Relaxed structures: amorphous Si63Ge27Na10 oxide

A learned potential made each cell by melting and quenching, and DFT then relaxed it at 0 K.

A cell of the glass, with its volume free (Ge9Na4O64Si22), relaxed in r2SCAN+rVV10:
99
Lattice="11.3955 0 0 0 11.3955 0 0 0 11.3955" pbc="T T T"
O 5.901 0.207 0.347
Si 9.051 4.95 0.291
O 9.909 8.904 0.322
Si 10.679 2.365 0.484
O 9.717 1.085 0.722
Ge 1.82 5.991 0.708
O 9.772 6.314 0.736
Si 4.904 10.365 0.669
O 9.817 3.674 0.912
O 3.299 4.934 0.996
O 7.577 4.93 0.982
Na 1.698 9.414 1.098
O 7.104 2.419 1.177
Si 6.41 7.847 1.229
O 0.603 2.166 1.427
Si 9.504 7.768 1.359
O 5.702 9.279 1.55
Si 6.582 0.97 1.612
O 3.655 10.898 1.574
O 0.627 5.08 1.676
O 7.925 7.859 1.736
O 5.507 6.724 1.906
Si 7.049 3.803 2.027
O 2.305 7.235 2.003
Si 9.356 0.608 2.223
Ge 4.47 5.356 2.192
O 7.807 0.157 2.262
O 5.518 4.018 2.446
O 2.942 1.824 2.519
O 10.239 10.717 2.574
Si 3.912 0.581 2.798
O 5.442 1.074 2.755
O 10.356 7.962 2.757
Si 1.367 2.022 2.858
O 9.694 1.835 3.231
Si 0.43 4.777 3.27
O 7.873 3.704 3.414
Si 2.44 6.757 3.555
O 1.229 3.407 3.664
O 10.308 4.44 3.747
O 3.634 5.651 3.692
Ge 10.065 9.405 3.707
O 0.982 0.724 3.76
Si 9.289 3.194 4.044
O 1.067 6.052 4.08
O 8.393 9.328 4.181
O 3.679 11.206 4.175
O 2.971 8.052 4.366
O 5.726 8.422 4.44
O 11.361 9.818 4.814
Si 7.117 9.008 5.107
Si 0.493 11.361 5.125
Si 4.319 8.199 5.252
O 9.121 2.827 5.608
O 6.599 10.409 5.705
O 10.741 0.836 5.788
Ge 3.505 11.035 5.885
O 7.629 7.835 6.119
O 4.521 6.872 6.169
O 1.778 11.218 6.174
O 3.981 9.414 6.274
Ge 9.234 1.226 6.665
O 7.376 1.5 6.814
O 4.601 0.626 6.853
Ge 6.308 0.127 7.01
Na 7.595 3.856 7.01
O 9.052 10.789 7.054
Si 7.855 7.125 7.548
O 8.965 5.923 7.6
Si 4.964 6.643 7.685
O 6.519 6.16 7.792
O 9.773 1.88 8.202
O 10.86 4.201 8.298
O 1.161 2.029 8.38
O 3.953 5.592 8.42
O 4.965 8.088 8.452
Ge 8.344 10.109 8.51
O 6.653 10.687 8.528
O 8.217 8.324 8.579
Na 1.224 11.2 8.637
Si 11.143 2.622 8.711
O 1.851 7.203 8.742
Si 9.919 5.378 8.828
O 10.737 6.627 9.348
O 0.072 9.102 9.337
Si 2.839 6.138 9.486
Si 0.559 7.599 9.679
O 9.19 10.72 9.893
O 8.956 4.878 10.06
Ge 4.894 8.166 10.176
O 11.103 2.609 10.372
Na 2.082 2.818 10.444
O 1.934 5.126 10.366
O 3.696 6.977 10.624
Ge 10.651 10.082 10.647
O 4.29 9.722 10.709
O 6.383 7.744 10.977
O 1.008 7.424 11.25
O 0.585 10.996 11.152

A cell of the glass, with its volume free (Ge10Na4O66Si22), relaxed in r2SCAN+rVV10:
102
Lattice="11.4329 0 0 0 11.4329 0 0 0 11.4329" pbc="T T T"
Ge 7.339 2.163 0.138
O 3.555 3.758 0.179
O 1.131 5.819 0.157
O 11.355 9.924 0.164
O 3.696 1.209 0.381
O 9.212 8.377 0.351
O 5.927 8.01 0.479
Si 11.125 5.35 0.644
Si 4.033 5.192 0.711
O 1.192 1.627 0.809
Si 11.225 2.409 0.775
O 5.651 5.416 0.863
O 2.232 10.604 1.072
O 6.038 10.57 1.168
Si 2.452 0.749 1.334
O 11.316 3.918 1.381
O 10.053 1.629 1.546
Si 6.172 6.806 1.543
O 10.4 6.405 1.621
Si 9.201 7.483 1.727
O 7.045 1.748 1.815
O 7.766 6.715 1.767
O 3.359 5.429 2.171
Ge 6.966 0.081 2.311
O 8.613 10.904 2.441
O 5.302 7.013 2.888
Ge 9.833 0.634 2.952
O 2.602 0.857 2.952
O 9.367 8.355 3.069
Si 3.877 6.373 3.383
O 11.373 11.397 3.351
O 2.764 7.525 3.651
O 6.218 0.048 3.883
Ge 1.493 0.143 4.146
O 9.152 1.584 4.24
O 4.295 9.766 4.244
O 6.761 8.895 4.298
Ge 8.48 8.642 4.541
O 1.633 9.934 4.728
Si 5.788 10.143 4.688
O 4.169 5.563 4.753
Ge 2.952 8.812 4.83
O 2.118 3.719 5.206
O 8.949 10.142 5.288
O 8.692 7.204 5.465
O 1.588 1.143 5.562
O 11.032 2.895 5.564
Si 9.739 1.933 5.712
Si 1.161 2.667 6.049
Ge 3.17 4.85 6.003
O 5.822 10.323 6.319
O 3.323 8.158 6.395
O 10.221 0.58 6.492
O 8.499 2.582 6.518
O 4.902 1.58 6.821
Si 9.382 10.649 6.779
O 8.217 5.129 6.92
O 2.207 5.991 6.89
Si 8.608 6.707 7.025
O 4.353 4.35 7.197
Na 5.551 8.022 7.219
O 10.26 9.485 7.414
Ge 5.306 0.036 7.549
O 1.005 8.301 7.506
O 1.338 2.877 7.599
Si 8.092 3.69 7.609
O 10.184 6.805 7.582
Si 2.374 7.439 7.72
O 8.138 11.018 7.732
O 7.588 7.504 7.928
Ge 4.979 2.927 7.953
Si 10.931 8.184 8.056
O 3.764 10.812 8.142
Na 0.451 4.886 8.232
O 6.646 3.377 8.282
Na 1.939 0.952 8.482
O 9.209 3.651 8.799
O 3.492 8.244 8.759
O 6.143 0.346 9.024
O 1.756 6.599 9.162
O 3.939 2.408 9.321
Si 3.456 9.756 9.339
Ge 7.781 11.045 9.49
O 10.799 8.21 9.685
O 1.985 10.291 9.871
O 9.4 10.378 9.929
Na 7.683 7.389 10.117
O 6.979 9.6 10.231
Si 9.583 3.694 10.352
O 4.419 9.81 10.634
O 8.1 0.926 10.653
O 10.745 2.588 10.654
O 10.226 5.156 10.704
Si 2.095 6.772 10.719
Si 10.142 9.262 10.753
Si 4.244 2.466 10.938
O 5.813 2.69 10.997
O 3.604 6.291 11.046
O 8.338 3.577 11.377
O 1.956 8.228 11.402
Si 5.834 9.541 11.368
Si 1.503 9.755 11.36

A cell of the glass, with its volume free (Ge10Na2O65Si22), relaxed in r2SCAN+rVV10:
99
Lattice="11.0579 0 0 0 11.0579 0 0 0 11.0579" pbc="T T T"
O 3.017 9.615 0.04
O 1.114 0.357 0.216
O 4.312 1.91 0.207
O 10.885 4.279 0.213
O 5.468 10.435 0.21
O 7.127 1.559 0.407
O 5.627 4.374 0.362
O 6.337 6.992 0.515
O 1.601 6.713 0.783
Ge 5.595 0.934 0.965
O 8.233 4.918 0.954
Si 2.612 5.507 1.134
Si 5.617 5.74 1.237
O 0.468 2.345 1.45
O 4.054 6.116 1.543
Ge 0.246 4.137 1.997
O 1.876 4.766 2.381
O 10.36 5.543 2.527
O 5.569 0.658 2.687
O 6.328 5.445 2.688
Ge 8.594 5.365 2.653
O 10.736 0.277 3.031
O 2.54 1.732 2.955
O 8.218 6.966 3.221
Ge 0.804 1.576 3.256
O 4.523 3.604 3.28
O 9.623 9.151 3.457
O 0.09 3.208 3.604
O 8.497 4.106 3.92
Na 1.372 6.635 3.903
O 3.624 10.336 3.933
Si 4.975 0.146 4.128
Ge 5.346 4.906 4.086
Ge 3.443 2.578 4.207
Si 10.688 10.158 4.152
Si 8.889 7.968 4.28
O 1.159 9.654 4.371
O 4.208 6.077 4.607
O 4.552 1.467 5.001
O 10.191 7.309 5.048
O 3.02 8.045 5.017
Si 2.659 9.595 5.006
O 6.014 10.313 4.99
O 0.897 1.5 5.1
O 2.539 3.623 5.306
O 7.729 8.397 5.317
Ge 0.767 3.267 5.434
O 6.407 4.38 5.358
O 0.171 4.963 5.39
Si 8.018 4.259 5.474
O 10.07 10.388 5.64
Si 3.951 6.97 6.009
Si 6.421 9.092 5.994
O 8.663 5.613 6.136
Si 10.224 6.033 6.056
O 5.225 8.031 6.281
O 2.91 10.257 6.502
O 8.54 3.178 6.608
O 2.476 6.822 6.942
O 4.566 5.656 7.021
O 0.655 8.901 7.085
Si 10.561 10.073 7.149
O 0.529 3.115 7.221
O 10.901 6.467 7.448
O 6.88 9.723 7.426
Na 2.501 4.504 7.593
Si 1.143 7.443 7.631
O 10.919 0.484 7.763
O 2.374 1.369 7.897
O 6.616 4.01 7.949
Si 2.849 10.873 7.998
Si 0.795 1.771 8.093
O 9.409 9.406 8.057
Si 8.094 3.447 8.193
Si 5.366 4.973 8.217
Si 7.916 9.512 8.656
O 4.203 10.698 8.885
O 8.08 2.057 8.99
O 4.304 3.928 8.955
O 1.729 10.181 8.981
O 8.944 4.496 9.127
O 5.942 6.086 9.209
O 1.484 7.297 9.207
O 7.542 8.156 9.463
O 0.572 2.257 9.628
O 7.875 10.697 9.747
O 4.918 8.363 9.795
Si 6.214 7.434 10.008
Si 8.178 1.116 10.301
Si 4.392 9.807 10.253
O 9.93 6.753 10.511
Ge 0.5 7.336 10.647
Si 1.545 10.042 10.592
Ge 4.283 3.553 10.674
Ge 9.438 5.076 10.709
O 9.638 1.251 10.978
O 2.781 4.381 11.034
O 0.36 9.027 11.002
Si 0.146 1.621 11.056

A cell of the glass, with its volume free (Ge9Na4O64Si22), relaxed in r2SCAN+rVV10:
99
Lattice="11.2291 0 0 0 11.2291 0 0 0 11.2291" pbc="T T T"
Si 1.381 9.242 0.037
O 1.993 10.758 0.006
O 4.703 4.441 0.25
O 11.081 9.433 0.399
Si 9.607 10.08 0.383
O 10.59 6.381 0.479
O 9.528 0.476 0.565
O 7.085 3.453 0.901
O 2.661 5.952 0.906
Ge 5.9 8.148 1.022
Si 8.68 3.722 1.114
O 6.195 9.85 1.059
O 2.082 8.479 1.264
Si 5.674 3.995 1.475
Si 2.935 7.244 1.828
O 7.302 7.415 1.765
O 8.965 9.57 1.81
O 4.491 7.652 1.93
O 8.799 5.26 2.023
Si 10.32 6.244 2.044
Ge 9.007 0.834 2.208
O 9.209 2.609 2.173
O 4.878 2.989 2.443
O 6.129 5.22 2.459
Si 6.164 10.618 2.5
O 7.291 0.561 2.574
Si 7.46 6.094 2.643
O 4.645 11.144 2.645
O 0.063 5.211 2.818
O 10.159 7.582 2.879
O 2.546 4.091 2.955
O 2.379 6.87 3.33
O 10.078 0.035 3.375
Ge 9.85 9.326 3.44
Si 3.674 3.098 3.533
O 3.038 1.634 3.684
Ge 1.568 5.322 3.684
O 6.286 9.498 3.697
Si 3.932 0.305 4.057
O 8.013 6.328 4.12
Na 0.879 0.692 4.289
O 11.176 9.131 4.709
O 8.636 9.316 4.719
O 2.977 10.553 4.828
O 5.208 0.89 4.942
O 4.19 3.655 4.96
Na 2.232 8.491 5.026
Si 7.085 9.243 5.089
O 1.439 5.241 5.412
O 6.082 5.408 5.378
O 1.139 2.539 5.64
Si 7.349 6.362 5.599
O 6.758 7.835 5.809
Si 4.954 4.513 6.069
O 6.609 10.29 6.214
Si 5.968 0.517 6.304
Na 9.939 1.793 6.319
Si 0.891 3.938 6.295
O 10.488 4.217 6.342
Ge 10.966 9.668 6.432
O 0.043 0.097 6.463
Na 2.203 0.74 6.646
O 7.247 1.503 6.618
O 8.43 5.89 6.706
O 3.867 5.443 6.83
O 5.81 3.583 7.066
O 1.114 8.701 7.133
Si 9.404 4.774 7.396
O 4.886 0.683 7.514
O 9.631 9.248 7.519
Si 7.059 2.762 7.641
O 8.471 3.467 7.692
O 1.43 4.019 7.863
O 3.491 8.042 7.896
Ge 4.165 6.465 8.206
Si 2.171 8.894 8.34
O 5.887 6.319 8.398
O 2.577 10.48 8.44
O 3.747 3.036 8.56
O 10.159 5.135 8.74
O 7.566 8.233 8.741
Ge 4.887 1.752 8.917
Si 2.183 3.198 9.025
Si 9.115 8.694 8.952
O 6.539 2.278 9.119
O 1.603 1.671 9.201
Si 6.805 7.057 9.525
O 9.996 7.496 9.525
O 3.413 5.951 9.659
Ge 2.556 0.331 9.831
O 1.66 8.509 9.841
O 4.186 0.862 10.24
O 8.982 9.814 10.151
Ge 9.624 5.865 10.265
O 7.818 6.047 10.278
O 2.215 3.877 10.511
O 5.718 7.637 10.608
O 9.482 4.123 11.043
Si 3.268 5.03 10.964

A cell of the glass, with its volume free (Ge9Na4O64Si22), relaxed in r2SCAN+rVV10:
99
Lattice="11.5324 0 0 0 11.5324 0 0 0 11.5324" pbc="T T T"
O 0.437 0.746 0.479
O 4.421 0.637 0.573
Si 6.493 7.563 0.718
O 1.313 9.342 0.666
O 0.057 3.336 0.764
O 10.623 5.941 1.102
O 2.494 2.239 1.162
Si 11.381 8.856 1.239
Si 0.888 2.058 1.309
O 5.256 6.764 1.332
Ge 4.393 5.191 1.417
Si 3.544 1.183 1.822
Ge 10.685 4.403 1.815
O 7.49 8.173 1.846
O 10.303 9.865 1.9
O 9.009 3.895 1.958
O 2.825 5.401 1.951
O 2.692 0.003 2.516
O 5.505 4.288 2.46
O 0.249 8.089 2.68
O 0.583 1.844 2.882
O 4.524 1.839 2.912
O 7.159 2.286 2.97
Na 2.314 7.238 2.962
Si 5.666 2.917 3.259
Si 8.503 3.14 3.298
Si 7.704 8.471 3.411
O 11.336 4.278 3.455
Ge 10.776 9.284 3.632
O 0.31 10.782 3.725
Si 1.894 10.994 3.822
O 9.729 2.247 3.894
O 9.226 8.374 3.886
Si 11.287 2.715 3.968
O 7.119 9.923 3.973
O 6.728 7.322 4.134
O 2.611 9.539 4.102
O 8.064 4.213 4.478
O 5.661 3.223 4.883
O 3.691 7.337 5.019
O 2.188 0.48 5.074
Ge 5.446 7.672 5.213
O 0.449 2.501 5.399
Si 3.32 8.977 5.446
O 11.046 9.165 5.508
O 4.967 9.378 5.479
Si 7.082 3.592 5.608
Ge 7.419 10.351 5.649
O 8.993 11.149 5.653
Si 1.216 1.257 6.118
O 7.865 2.257 6.131
Ge 10.46 10.542 6.408
O 7.598 8.87 6.609
O 6.391 11.463 6.612
O 0.086 0.273 6.738
O 5.758 7.011 6.817
O 2.649 9.309 6.809
O 6.781 4.494 6.911
Na 3.556 5.859 7.019
O 2.186 1.864 7.278
Na 0.744 8.293 7.348
Ge 7.27 1.259 7.415
Na 4.322 10.635 7.64
Si 6.788 7.951 7.68
O 1.635 6.357 7.958
O 10.089 10.004 8.059
O 8.494 0.573 8.401
O 6.337 2.358 8.427
Si 6.403 3.997 8.418
O 7.76 7.066 8.591
O 5.852 8.905 8.615
O 4.92 4.562 8.747
Ge 2.207 2.039 9.012
Si 9.225 10.872 9.146
O 3.432 0.901 9.54
O 7.477 4.611 9.461
Si 1.818 6.641 9.488
O 0.597 1.716 9.577
O 2.674 3.587 9.598
O 1.838 8.262 9.77
Si 8.033 6.086 9.865
O 8.172 9.884 9.884
O 5.636 11.25 9.947
Si 3.871 4.605 10.021
O 1.026 10.702 9.953
O 9.611 6.043 10.143
O 3.255 6.091 10.059
Ge 6.457 9.715 10.059
O 10.137 0.04 10.267
Si 0.147 0.426 10.46
O 0.653 6.066 10.479
Si 1.895 9.555 10.699
Si 4.19 11.531 10.655
O 3.416 10.116 10.784
Si 10.799 6.518 11.132
O 7.294 6.653 11.175
O 4.646 4.312 11.394
O 10.741 8.107 11.461
O 5.951 8.892 11.47

A cell of the glass, with its volume free (Ge9Na4O64Si22), relaxed in r2SCAN+rVV10:
99
Lattice="11.4281 0 0 0 11.4281 0 0 0 11.4281" pbc="T T T"
O 2.699 8.768 0.046
Si 10.046 6.417 0.185
O 6.506 7.308 0.178
O 3.921 11.185 0.174
O 8.953 3.205 0.279
Si 0.991 1.759 0.421
O 6.648 4.085 0.755
O 6.738 1.296 0.926
O 1.569 0.363 0.974
O 8.858 5.782 1.075
O 11.034 7.082 1.285
Si 9.943 10.032 1.409
O 8.782 8.882 1.582
O 0.854 2.781 1.658
Si 7.597 4.966 1.709
Si 5.983 7.378 1.735
Ge 3.105 8.443 1.732
Ge 3.135 0.092 1.846
O 4.335 7.187 1.844
O 11.384 9.564 2.08
O 4.439 1.194 2.272
Si 6.049 1.102 2.387
O 6.612 6.061 2.421
O 9.288 11.135 2.383
Si 0.196 8 2.468
O 6.343 8.732 2.48
O 3.494 9.905 2.528
O 1.782 7.691 2.614
Ge 7.749 9.827 2.786
O 8.265 4.238 3.043
O 6.647 11.174 3.018
Si 0.852 3.495 3.106
O 0.754 5.051 3.077
Na 2.922 5.617 3.168
Na 10.084 5.619 3.25
Na 11.344 0.283 3.426
O 2.218 0.494 3.418
O 6.327 2.317 3.425
O 11.023 2.701 3.879
O 10.824 7.738 3.878
O 2.199 3.075 3.971
Ge 7.412 3.303 4.275
O 8.326 9.23 4.372
Si 2.514 1.58 4.549
Ge 9.754 8.53 5.051
O 3.996 1.681 5.191
O 8.615 2.482 5.258
Ge 10.222 3.161 5.357
O 6.443 4.27 5.358
O 10.109 4.914 5.479
O 1.424 1.145 5.701
O 6.187 0.268 5.883
O 10.538 9.826 5.936
O 9.489 7.299 6.253
Si 4.758 0.92 6.373
O 5.901 6.515 6.548
O 11.055 2.675 6.784
Si 6.59 5.057 6.766
Si 9.598 5.78 6.779
O 7.03 8.9 6.756
O 3.768 11.119 6.822
Ge 6.996 10.635 7.014
Si 0.673 1.464 7.092
O 8.136 5.245 7.187
O 8.616 11.194 7.262
Si 5.947 7.863 7.415
O 4.486 8.594 7.431
Si 10.105 10.514 7.36
O 11.23 0.208 7.625
O 5.067 1.885 7.619
O 5.874 4.324 7.992
Si 4.265 10.112 7.975
O 10.547 5.583 8.066
O 1.737 1.922 8.202
O 5.798 10.665 8.372
O 10.072 9.419 8.554
Si 5.178 3.067 8.722
O 6.371 7.485 8.944
O 3.671 3.509 9.1
O 1.195 4.348 9.076
O 3.231 10.156 9.211
Si 2.147 3.055 9.295
Si 11.045 4.636 9.293
O 10.235 3.233 9.357
O 5.99 2.572 10.014
Ge 9.392 9.156 10.129
O 8.36 1.434 10.176
O 7.654 9.411 10.208
Si 6.45 8.297 10.342
Na 6.421 0.038 10.448
O 9.54 7.473 10.498
Si 9.69 2.281 10.575
O 5.153 9.204 10.591
O 10.868 5.339 10.743
Si 3.675 9.863 10.748
O 1.98 2.444 10.771
O 10.971 1.492 11.175
O 10.197 10.225 11.24
Ge 7.259 2.62 11.299
